Relaxed structures: In0.375Ga0.625As0.5625Sb0.4375/InAs0.9375Sb0.0625 on InAs0.9375Sb0.0625(110)

Each layer is strained to the substrate's lattice, and an alloy is one quasirandom cell.

Bulk In0.375Ga0.625As0.5625Sb0.4375, strained in its (110) plane (9 As, 10 Ga, 6 In and 7 Sb atoms), relaxed in r2SCAN+rVV10:
32
Lattice="8.6465 0 0 0 12.228 0 0 0 8.4141" pbc="T T T"
Sb 6.458 4.45 1.004
As 2.219 4.454 0.984
In 0.118 6.029 1.015
Ga 4.29 12.182 1.031
In 4.23 6.147 1.134
As 2.292 10.692 1.064
As 6.337 10.688 1.08
In 0.008 12.091 1.102
As 4.273 1.299 3.144
Sb 0.028 7.839 3.132
Ga 6.336 9.199 3.11
As 0.07 1.397 3.236
In 6.463 2.759 3.199
In 2.213 2.971 3.174
As 4.264 7.751 3.238
Ga 2.283 9.305 3.178
Ga 4.234 6.19 5.187
As 2.2 10.783 5.243
Ga 0.122 12.179 5.195
Ga 4.219 0.029 5.283
As 2.31 4.583 5.313
Sb 6.349 4.581 5.296
In 0.096 6.069 5.291
Sb 6.463 10.791 5.253
Sb 0.036 1.584 7.272
Ga 6.325 2.897 7.317
Ga 2.304 3.078 7.335
Sb 4.277 7.784 7.29
Ga 2.2 9.41 7.338
As 4.266 1.463 7.368
Sb 0.037 7.901 7.384
Ga 6.44 9.3 7.438

A superlattice of the two layers (48 As, 20 Ga, 44 In and 16 Sb atoms), relaxed in r2SCAN:
128
Lattice="8.6465 0 0 0 12.228 0 0 0 34.1272" pbc="T T T"
Sb 6.473 4.564 1.026
In 0.111 6.14 0.959
As 2.19 4.567 1.085
In 4.228 6.218 1.107
As 2.28 10.696 1.137
In 0.009 12.124 1.085
Ga 4.305 12.148 1.093
As 6.358 10.696 1.171
Sb 0.028 7.914 3.108
As 4.269 1.344 3.157
As 0.066 1.45 3.215
In 6.457 2.817 3.188
In 2.209 3.026 3.217
As 4.259 7.813 3.236
Ga 6.337 9.252 3.192
Ga 2.277 9.367 3.251
Ga 0.118 0.019 5.197
Ga 4.226 6.241 5.18
Ga 4.221 0.1 5.306
As 2.308 4.636 5.345
Sb 6.342 4.628 5.305
In 0.092 6.115 5.252
As 2.199 10.853 5.289
Sb 6.462 10.859 5.301
Sb 0.035 1.653 7.277
Ga 6.325 2.969 7.348
Sb 4.279 7.837 7.29
As 4.267 1.534 7.385
Ga 2.304 3.143 7.367
Sb 0.037 7.94 7.367
Ga 2.198 9.461 7.366
Ga 6.444 9.35 7.459
Ga 4.293 0.012 9.443
As 2.216 4.521 9.42
In 0.117 6.1 9.446
Sb 6.462 4.509 9.465
As 6.339 10.747 9.499
As 2.288 10.758 9.494
In 0.004 12.16 9.52
In 4.234 6.208 9.557
As 4.275 1.358 11.548
Ga 6.333 9.264 11.519
In 2.21 3.026 11.597
Sb 0.029 7.914 11.57
Ga 2.284 9.379 11.605
As 0.067 1.452 11.669
In 6.463 2.825 11.678
As 4.261 7.821 11.658
Ga 0.116 0.008 13.635
Ga 4.225 6.269 13.613
Ga 4.23 0.102 13.683
As 2.306 4.66 13.712
In 0.102 6.138 13.724
As 2.203 10.837 13.682
Sb 6.463 10.842 13.655
Sb 6.351 4.674 13.765
As 4.287 1.632 15.688
Sb 0.026 1.674 15.691
Ga 2.286 3.153 15.718
Ga 6.354 3.059 15.84
Sb 4.287 7.807 15.754
Ga 6.465 9.312 15.797
Ga 2.18 9.417 15.752
Sb 0.03 7.88 15.885
As 2.183 4.474 17.801
As 6.458 10.695 17.824
In 4.309 0.04 17.853
As 6.463 4.463 17.875
In 0.012 5.981 17.944
In 4.312 6.019 17.931
As 2.181 10.701 17.853
In 0.004 12.198 17.934
In 6.483 9.032 19.891
As 4.31 1.51 20.05
In 2.162 3.027 20.012
In 2.163 9.103 19.99
As 0.013 1.504 20.081
In 6.484 3.006 20.079
As 0.015 7.536 20.068
As 4.307 7.547 20.064
In 0.092 0.009 22.239
In 4.234 0.002 22.211
As 2.159 4.531 22.2
As 6.487 4.537 22.228
In 4.321 6.055 22.246
As 2.16 10.618 22.181
Sb 6.489 10.622 22.175
In 0.001 6.065 22.257
As 0.016 1.487 24.412
As 4.307 1.475 24.4
In 2.165 3.015 24.377
In 6.481 2.985 24.366
As 0.02 7.572 24.416
As 4.303 7.565 24.41
In 2.164 9.122 24.372
In 6.482 9.043 24.459
As 2.165 4.517 26.537
As 6.482 4.524 26.513
In 0.014 6.021 26.538
In 4.31 6.029 26.547
As 2.163 10.633 26.545
As 6.483 10.637 26.555
In 0.006 12.161 26.555
In 4.317 12.167 26.567
In 6.487 9.027 28.642
As 0.014 1.504 28.683
As 4.311 1.495 28.718
In 2.166 3.024 28.699
In 6.482 3.005 28.666
As 0.019 7.541 28.683
As 4.308 7.543 28.703
In 2.163 9.096 28.702
As 6.483 4.504 30.833
In 0.099 0.029 30.858
In 4.233 0.015 30.908
As 2.164 4.501 30.903
In 0.002 6.046 30.861
In 4.322 6.033 30.878
As 2.163 10.647 30.851
Sb 6.492 10.648 30.897
In 6.46 2.899 32.932
As 0.031 7.649 32.964
As 4.291 7.603 33.013
As 0.033 1.461 33.064
In 2.191 2.997 33.093
In 2.186 9.187 33.054
As 4.295 1.38 33.178
In 6.462 9.082 33.191
